Relaxed structures: P-6m2 GaSe(0001) on P4/nmm BiOF(001)

6 cells of GaSe(0001) on 5 of BiOF(001), with [1-210] along [100]; the film is strained by −0.8% and −4.6% in the plane and +1.7% along its normal. The learned potential PET-MAD placed the film on the substrate, for up to three pairs of terminations. DFT then relaxed up to 6 Å on each side of the interface, with the rest of the substrate held and the rest of the film rigid, and the same atoms of each slab alone.

The interface (30 Bi, 30 F, 48 Ga, 30 O and 48 Se atoms), relaxed in r2SCAN+rVV10:
186
Lattice="3.7289 0 0 0 18.6445 0 0 0 64" pbc="T T F"
F 2.001 0.173 7.634
F 2.001 3.902 7.634
F 2.001 7.631 7.634
F 2.001 11.36 7.634
F 2.001 15.089 7.634
Bi 3.627 1.746 8.458
Bi 3.627 5.475 8.458
Bi 3.627 9.204 8.458
Bi 3.627 12.933 8.458
Bi 3.627 16.662 8.458
O 1.844 1.847 9.767
O 3.713 3.707 9.765
O 1.844 5.576 9.767
O 3.713 7.436 9.765
O 1.844 9.305 9.767
O 3.713 11.164 9.765
O 1.844 13.034 9.767
O 3.713 14.893 9.765
O 1.844 16.763 9.767
O 3.713 18.622 9.765
Bi 1.819 3.669 11.054
Bi 1.819 7.398 11.054
Bi 1.819 11.127 11.054
Bi 1.819 14.856 11.054
Bi 1.819 18.584 11.054
F 0.049 1.938 11.928
F 0.049 5.666 11.928
F 0.049 9.395 11.928
F 0.049 13.124 11.928
F 0.049 16.853 11.928
F 1.864 0 13.808
F 1.864 3.729 13.808
F 1.864 7.458 13.808
F 1.864 11.187 13.808
F 1.864 14.916 13.808
Bi 0 1.864 14.657
Bi 0 5.593 14.657
Bi 0 9.322 14.657
Bi 0 13.051 14.657
Bi 0 16.78 14.657
O 0 0 15.955
O 1.864 1.864 15.955
O 0 3.729 15.955
O 1.864 5.593 15.955
O 0 7.458 15.955
O 1.864 9.322 15.955
O 0 11.187 15.955
O 1.864 13.051 15.955
O 0 14.916 15.955
O 1.864 16.78 15.955
Bi 1.864 0 17.252
Bi 1.864 3.729 17.252
Bi 1.864 7.458 17.252
Bi 1.864 11.187 17.252
Bi 1.864 14.916 17.252
F 0 1.864 18.102
F 0 5.593 18.102
F 0 9.322 18.102
F 0 13.051 18.102
F 0 16.78 18.102
F 1.926 0.082 19.976
F 1.909 3.855 20.006
F 1.912 7.369 20.004
F 1.909 11.283 19.974
F 1.901 14.903 19.997
Bi 3.686 1.81 20.845
Bi 3.676 5.565 20.84
Bi 3.679 13.025 20.824
Bi 3.687 9.29 20.862
Bi 3.68 16.739 20.867
O 1.855 1.874 22.121
O 3.708 7.449 22.145
O 1.845 9.306 22.111
O 3.71 11.183 22.096
O 1.848 13.049 22.138
O 1.844 16.742 22.145
O 3.718 18.625 22.09
O 3.709 3.717 22.182
O 1.849 5.567 22.182
O 3.705 14.905 22.176
Bi 1.803 3.66 23.416
Bi 1.785 7.375 23.445
Bi 1.774 11.129 23.419
Bi 1.787 14.828 23.434
Bi 1.73 18.589 23.461
F 0.154 1.757 24.192
F 0.083 9.5 24.15
F 0.119 13.093 24.235
F 0.08 5.776 24.264
F 0.132 16.993 24.265
Se 0.021 2.83 27.092
Se 1.893 5.92 27.08
Se 0.023 9.004 27.111
Se 1.89 12.11 27.068
Se 0.022 15.224 27.059
Se 1.891 18.35 27.072
Ga 0.026 0.719 28.271
Ga 1.887 3.83 28.297
Ga 0.027 6.905 28.295
Ga 1.887 10.018 28.296
Ga 0.025 13.125 28.264
Ga 1.887 16.237 28.263
Ga 0.025 0.706 30.704
Ga 1.889 3.816 30.716
Ga 0.025 6.915 30.713
Ga 1.889 10.027 30.715
Ga 0.025 13.131 30.701
Ga 1.889 16.241 30.703
Se 0.025 2.804 31.911
Se 1.889 5.912 31.911
Se 0.025 9.019 31.911
Se 1.889 12.127 31.911
Se 0.025 15.234 31.911
Se 1.889 18.342 31.911
Se 1.892 1.788 35.231
Se 0.028 4.896 35.231
Se 1.892 8.003 35.231
Se 0.028 11.111 35.231
Se 1.892 14.218 35.231
Se 0.028 17.325 35.231
Ga 0.028 2.797 36.432
Ga 1.892 5.904 36.432
Ga 0.028 9.012 36.432
Ga 1.892 12.119 36.432
Ga 0.028 15.226 36.432
Ga 1.892 18.334 36.432
Ga 0.025 2.787 38.858
Ga 1.89 5.895 38.858
Ga 0.025 9.002 38.858
Ga 1.89 12.11 38.858
Ga 0.025 15.217 38.858
Ga 1.89 18.324 38.858
Se 1.889 1.778 40.061
Se 0.025 4.886 40.061
Se 1.889 7.993 40.061
Se 0.025 11.101 40.061
Se 1.889 14.208 40.061
Se 0.025 17.315 40.061
Se 0.028 2.811 43.386
Se 1.892 5.919 43.386
Se 0.028 9.026 43.386
Se 1.892 12.134 43.386
Se 0.028 15.241 43.386
Se 1.892 18.349 43.386
Ga 0.027 0.713 44.586
Ga 1.892 3.821 44.586
Ga 0.027 6.928 44.586
Ga 1.892 10.035 44.586
Ga 0.027 13.143 44.586
Ga 1.892 16.25 44.586
Ga 0.025 0.707 47.013
Ga 1.89 3.814 47.013
Ga 0.025 6.922 47.013
Ga 1.89 10.029 47.013
Ga 0.025 13.137 47.013
Ga 1.89 16.244 47.013
Se 0.025 2.804 48.214
Se 1.889 5.912 48.214
Se 0.025 9.019 48.214
Se 1.889 12.127 48.214
Se 0.025 15.234 48.214
Se 1.889 18.342 48.214
Se 1.892 1.788 51.534
Se 0.028 4.896 51.534
Se 1.892 8.003 51.534
Se 0.028 11.111 51.534
Se 1.892 14.218 51.534
Se 0.028 17.325 51.534
Ga 0.028 2.797 52.734
Ga 1.893 5.904 52.734
Ga 0.028 9.011 52.734
Ga 1.893 12.119 52.734
Ga 0.028 15.226 52.734
Ga 1.893 18.334 52.734
Ga 0.028 2.798 55.167
Ga 1.892 5.905 55.167
Ga 0.028 9.013 55.167
Ga 1.892 12.12 55.167
Ga 0.028 15.227 55.167
Ga 1.892 18.335 55.167
Se 1.893 1.79 56.371
Se 0.028 4.897 56.371
Se 1.893 8.005 56.371
Se 0.028 11.112 56.371
Se 1.893 14.219 56.371
Se 0.028 17.327 56.371

The strained slab of P-6m2 GaSe(0001) alone (48 Ga and 48 Se atoms), relaxed in r2SCAN+rVV10:
96
Lattice="3.7289 0 0 0 18.6445 0 0 0 43.2" pbc="T T F"
Se 0.025 2.804 6.95
Se 1.889 5.911 6.951
Se 0.026 9.019 6.951
Se 1.89 12.126 6.952
Se 0.026 15.233 6.951
Se 1.891 18.341 6.951
Ga 0.025 0.705 8.155
Ga 1.889 3.812 8.155
Ga 0.024 6.919 8.155
Ga 1.89 10.028 8.155
Ga 0.025 13.134 8.155
Ga 1.891 16.241 8.154
Ga 0.025 0.705 10.587
Ga 1.89 3.812 10.588
Ga 0.025 6.919 10.588
Ga 1.889 10.026 10.587
Ga 0.025 13.134 10.587
Ga 1.89 16.242 10.587
Se 0.025 2.804 11.789
Se 1.889 5.911 11.789
Se 0.025 9.019 11.789
Se 1.889 12.126 11.789
Se 0.025 15.233 11.789
Se 1.889 18.341 11.789
Se 1.892 1.788 15.109
Se 0.028 4.895 15.109
Se 1.892 8.002 15.109
Se 0.028 11.11 15.109
Se 1.892 14.217 15.109
Se 0.028 17.325 15.109
Ga 0.028 2.796 16.31
Ga 1.892 5.903 16.31
Ga 0.028 9.011 16.31
Ga 1.892 12.118 16.31
Ga 0.028 15.226 16.31
Ga 1.892 18.333 16.31
Ga 0.026 2.787 18.737
Ga 1.89 5.894 18.737
Ga 0.026 9.001 18.737
Ga 1.89 12.109 18.737
Ga 0.026 15.216 18.737
Ga 1.89 18.324 18.737
Se 1.889 1.778 19.939
Se 0.025 4.885 19.939
Se 1.889 7.992 19.939
Se 0.025 11.1 19.939
Se 1.889 14.207 19.939
Se 0.025 17.314 19.939
Se 0.028 2.811 23.264
Se 1.892 5.918 23.264
Se 0.028 9.025 23.264
Se 1.892 12.133 23.264
Se 0.028 15.24 23.264
Se 1.892 18.348 23.264
Ga 0.027 0.712 24.465
Ga 1.892 3.82 24.465
Ga 0.027 6.927 24.465
Ga 1.892 10.035 24.465
Ga 0.027 13.142 24.465
Ga 1.892 16.249 24.465
Ga 0.026 0.706 26.891
Ga 1.89 3.813 26.891
Ga 0.026 6.921 26.891
Ga 1.89 10.028 26.891
Ga 0.026 13.136 26.891
Ga 1.89 16.243 26.891
Se 0.025 2.804 28.093
Se 1.889 5.911 28.093
Se 0.025 9.019 28.093
Se 1.889 12.126 28.093
Se 0.025 15.233 28.093
Se 1.889 18.341 28.093
Se 1.892 1.788 31.413
Se 0.028 4.895 31.413
Se 1.892 8.002 31.413
Se 0.028 11.11 31.413
Se 1.892 14.217 31.413
Se 0.028 17.325 31.413
Ga 0.029 2.796 32.613
Ga 1.893 5.903 32.613
Ga 0.029 9.011 32.613
Ga 1.893 12.118 32.613
Ga 0.029 15.226 32.613
Ga 1.893 18.333 32.613
Ga 0.028 2.797 35.046
Ga 1.892 5.904 35.046
Ga 0.028 9.012 35.046
Ga 1.892 12.119 35.046
Ga 0.028 15.227 35.046
Ga 1.892 18.334 35.046
Se 1.893 1.789 36.25
Se 0.028 4.896 36.25
Se 1.893 8.004 36.25
Se 0.028 11.111 36.25
Se 1.893 14.219 36.25
Se 0.028 17.326 36.25

The interface (30 Bi, 30 F, 48 Ga, 30 O and 48 Se atoms), relaxed in r2SCAN+rVV10:
186
Lattice="3.7289 0 0 0 18.6445 0 0 0 64" pbc="T T F"
F 2.001 0.173 7.632
F 2.001 3.902 7.632
F 2.001 7.631 7.632
F 2.001 11.36 7.632
F 2.001 15.089 7.632
Bi 3.627 1.746 8.456
Bi 3.627 5.475 8.456
Bi 3.627 9.204 8.456
Bi 3.627 12.933 8.456
Bi 3.627 16.662 8.456
O 1.844 1.847 9.764
O 3.713 3.707 9.763
O 1.844 5.576 9.764
O 3.713 7.436 9.763
O 1.844 9.305 9.764
O 3.713 11.164 9.763
O 1.844 13.034 9.764
O 3.713 14.893 9.763
O 1.844 16.763 9.764
O 3.713 18.622 9.763
Bi 1.819 3.669 11.052
Bi 1.819 7.398 11.052
Bi 1.819 11.127 11.052
Bi 1.819 14.856 11.052
Bi 1.819 18.584 11.052
F 0.049 1.938 11.925
F 0.049 5.666 11.925
F 0.049 9.395 11.925
F 0.049 13.124 11.925
F 0.049 16.853 11.925
F 1.864 0 13.805
F 1.864 3.729 13.805
F 1.864 7.458 13.805
F 1.864 11.187 13.805
F 1.864 14.916 13.805
Bi 0 1.864 14.655
Bi 0 5.593 14.655
Bi 0 9.322 14.655
Bi 0 13.051 14.655
Bi 0 16.78 14.655
O 0 0 15.952
O 1.864 1.864 15.952
O 0 3.729 15.952
O 1.864 5.593 15.952
O 0 7.458 15.952
O 1.864 9.322 15.952
O 0 11.187 15.952
O 1.864 13.051 15.952
O 0 14.916 15.952
O 1.864 16.78 15.952
Bi 1.864 0 17.25
Bi 1.864 3.729 17.25
Bi 1.864 7.458 17.25
Bi 1.864 11.187 17.25
Bi 1.864 14.916 17.25
F 0 1.864 18.099
F 0 5.593 18.099
F 0 9.322 18.099
F 0 13.051 18.099
F 0 16.78 18.099
F 1.934 3.794 19.971
F 1.927 7.583 20.006
F 1.929 11.082 20.006
F 1.921 14.995 19.973
F 1.916 18.642 19.991
Bi 3.689 5.536 20.843
Bi 3.678 9.294 20.838
Bi 3.685 16.753 20.825
Bi 3.687 1.82 20.858
Bi 3.687 13.023 20.865
O 1.853 1.823 22.137
O 3.722 3.705 22.088
O 1.857 5.595 22.117
O 1.847 13.031 22.118
O 3.716 14.91 22.093
O 1.857 16.778 22.132
O 3.713 7.44 22.177
O 1.86 9.293 22.185
O 3.714 11.176 22.155
O 3.712 18.631 22.172
Bi 1.802 7.389 23.415
Bi 1.785 11.104 23.446
Bi 1.773 14.864 23.427
Bi 1.787 18.564 23.432
Bi 1.739 3.669 23.453
F 0.144 5.476 24.183
F 0.069 13.252 24.167
F 0.157 16.796 24.234
F 0.153 2.048 24.256
F 0.136 9.471 24.267
Se 0.266 0.204 27.057
Se 2.133 3.331 27.067
Se 0.269 6.452 27.094
Se 2.13 9.539 27.076
Se 0.276 12.623 27.101
Se 2.134 15.733 27.064
Ga 2.129 1.22 28.26
Ga 0.27 4.34 28.269
Ga 2.132 7.452 28.296
Ga 0.268 10.526 28.29
Ga 2.139 13.639 28.287
Ga 0.27 16.748 28.26
Ga 2.135 1.218 30.7
Ga 0.27 4.327 30.702
Ga 2.135 7.437 30.715
Ga 0.27 10.536 30.709
Ga 2.136 13.647 30.71
Ga 0.27 16.752 30.698
Se 0.27 0.21 31.907
Se 2.135 3.318 31.907
Se 0.27 6.425 31.907
Se 2.135 9.533 31.907
Se 0.27 12.64 31.907
Se 2.135 15.748 31.907
Se 2.138 1.244 35.232
Se 0.273 4.351 35.232
Se 2.138 7.458 35.232
Se 0.273 10.566 35.232
Se 2.138 13.673 35.232
Se 0.273 16.781 35.232
Ga 0.273 2.253 36.432
Ga 2.137 5.36 36.432
Ga 0.273 8.468 36.432
Ga 2.137 11.575 36.432
Ga 0.273 14.682 36.432
Ga 2.137 17.79 36.432
Ga 0.271 2.246 38.859
Ga 2.135 5.354 38.859
Ga 0.271 8.461 38.859
Ga 2.135 11.569 38.859
Ga 0.271 14.676 38.859
Ga 2.135 17.784 38.859
Se 2.135 1.237 40.06
Se 0.27 4.344 40.06
Se 2.135 7.452 40.06
Se 0.27 10.559 40.06
Se 2.135 13.666 40.06
Se 0.27 16.774 40.06
Se 0.273 0.221 43.38
Se 2.138 3.328 43.38
Se 0.273 6.435 43.38
Se 2.138 9.543 43.38
Se 0.273 12.65 43.38
Se 2.138 15.758 43.38
Ga 2.138 1.229 44.581
Ga 0.273 4.336 44.581
Ga 2.138 7.444 44.581
Ga 0.273 10.551 44.581
Ga 2.138 13.659 44.581
Ga 0.273 16.766 44.581
Ga 2.135 1.22 47.008
Ga 0.271 4.327 47.008
Ga 2.135 7.434 47.008
Ga 0.271 10.542 47.008
Ga 2.135 13.649 47.008
Ga 0.271 16.757 47.008
Se 0.27 0.21 48.211
Se 2.135 3.318 48.211
Se 0.27 6.425 48.211
Se 2.135 9.533 48.211
Se 0.27 12.64 48.211
Se 2.135 15.748 48.211
Se 2.138 1.244 51.536
Se 0.273 4.351 51.536
Se 2.138 7.458 51.536
Se 0.273 10.566 51.536
Se 2.138 13.673 51.536
Se 0.273 16.781 51.536
Ga 0.274 2.252 52.737
Ga 2.138 5.36 52.737
Ga 0.274 8.467 52.737
Ga 2.138 11.575 52.737
Ga 0.274 14.682 52.737
Ga 2.138 17.789 52.737
Ga 0.274 2.252 55.17
Ga 2.138 5.359 55.17
Ga 0.274 8.467 55.17
Ga 2.138 11.574 55.17
Ga 0.274 14.681 55.17
Ga 2.138 17.789 55.17
Se 2.139 1.244 56.375
Se 0.274 4.351 56.375
Se 2.139 7.458 56.375
Se 0.274 10.566 56.375
Se 2.139 13.673 56.375
Se 0.274 16.781 56.375

The strained slab of P-6m2 GaSe(0001) alone (48 Ga and 48 Se atoms), relaxed in r2SCAN+rVV10:
96
Lattice="3.7289 0 0 0 18.6445 0 0 0 43.2" pbc="T T F"
Se 0.271 0.209 6.949
Se 2.135 3.317 6.947
Se 0.272 6.423 6.948
Se 2.135 9.531 6.949
Se 0.273 12.639 6.947
Se 2.138 15.747 6.949
Ga 2.135 1.219 8.152
Ga 0.27 4.324 8.152
Ga 2.135 7.432 8.152
Ga 0.272 10.54 8.152
Ga 2.137 13.647 8.153
Ga 0.271 16.754 8.153
Ga 2.136 1.217 10.584
Ga 0.272 4.325 10.584
Ga 2.136 7.431 10.584
Ga 0.272 10.538 10.584
Ga 2.137 13.646 10.585
Ga 0.272 16.753 10.585
Se 0.272 0.209 11.785
Se 2.136 3.316 11.785
Se 0.272 6.424 11.785
Se 2.136 9.531 11.785
Se 0.272 12.639 11.785
Se 2.136 15.746 11.785
Se 2.139 1.242 15.11
Se 0.275 4.349 15.11
Se 2.139 7.457 15.11
Se 0.275 10.564 15.11
Se 2.139 13.672 15.11
Se 0.275 16.779 15.11
Ga 0.274 2.251 16.31
Ga 2.139 5.359 16.31
Ga 0.274 8.466 16.31
Ga 2.139 11.573 16.31
Ga 0.274 14.681 16.31
Ga 2.139 17.788 16.31
Ga 0.272 2.245 18.737
Ga 2.137 5.352 18.737
Ga 0.272 8.46 18.737
Ga 2.137 11.567 18.737
Ga 0.272 14.675 18.737
Ga 2.137 17.782 18.737
Se 2.136 1.235 19.938
Se 0.272 4.343 19.938
Se 2.136 7.45 19.938
Se 0.272 10.557 19.938
Se 2.136 13.665 19.938
Se 0.272 16.772 19.938
Se 0.275 0.219 23.258
Se 2.139 3.326 23.258
Se 0.275 6.434 23.258
Se 2.139 9.541 23.258
Se 0.275 12.649 23.258
Se 2.139 15.756 23.258
Ga 2.139 1.227 24.459
Ga 0.275 4.335 24.459
Ga 2.139 7.442 24.459
Ga 0.275 10.55 24.459
Ga 2.139 13.657 24.459
Ga 0.275 16.764 24.459
Ga 2.137 1.218 26.886
Ga 0.272 4.325 26.886
Ga 2.137 7.433 26.886
Ga 0.272 10.54 26.886
Ga 2.137 13.648 26.886
Ga 0.272 16.755 26.886
Se 0.272 0.209 28.088
Se 2.136 3.316 28.088
Se 0.272 6.424 28.088
Se 2.136 9.531 28.088
Se 0.272 12.639 28.088
Se 2.136 15.746 28.088
Se 2.139 1.242 31.414
Se 0.275 4.349 31.414
Se 2.139 7.457 31.414
Se 0.275 10.564 31.414
Se 2.139 13.672 31.414
Se 0.275 16.779 31.414
Ga 0.275 2.251 32.615
Ga 2.14 5.358 32.615
Ga 0.275 8.466 32.615
Ga 2.14 11.573 32.615
Ga 0.275 14.68 32.615
Ga 2.14 17.788 32.615
Ga 0.275 2.25 35.048
Ga 2.14 5.358 35.048
Ga 0.275 8.465 35.048
Ga 2.14 11.572 35.048
Ga 0.275 14.68 35.048
Ga 2.14 17.787 35.048
Se 2.14 1.242 36.253
Se 0.276 4.349 36.253
Se 2.14 7.457 36.253
Se 0.276 10.564 36.253
Se 2.14 13.672 36.253
Se 0.276 16.779 36.253
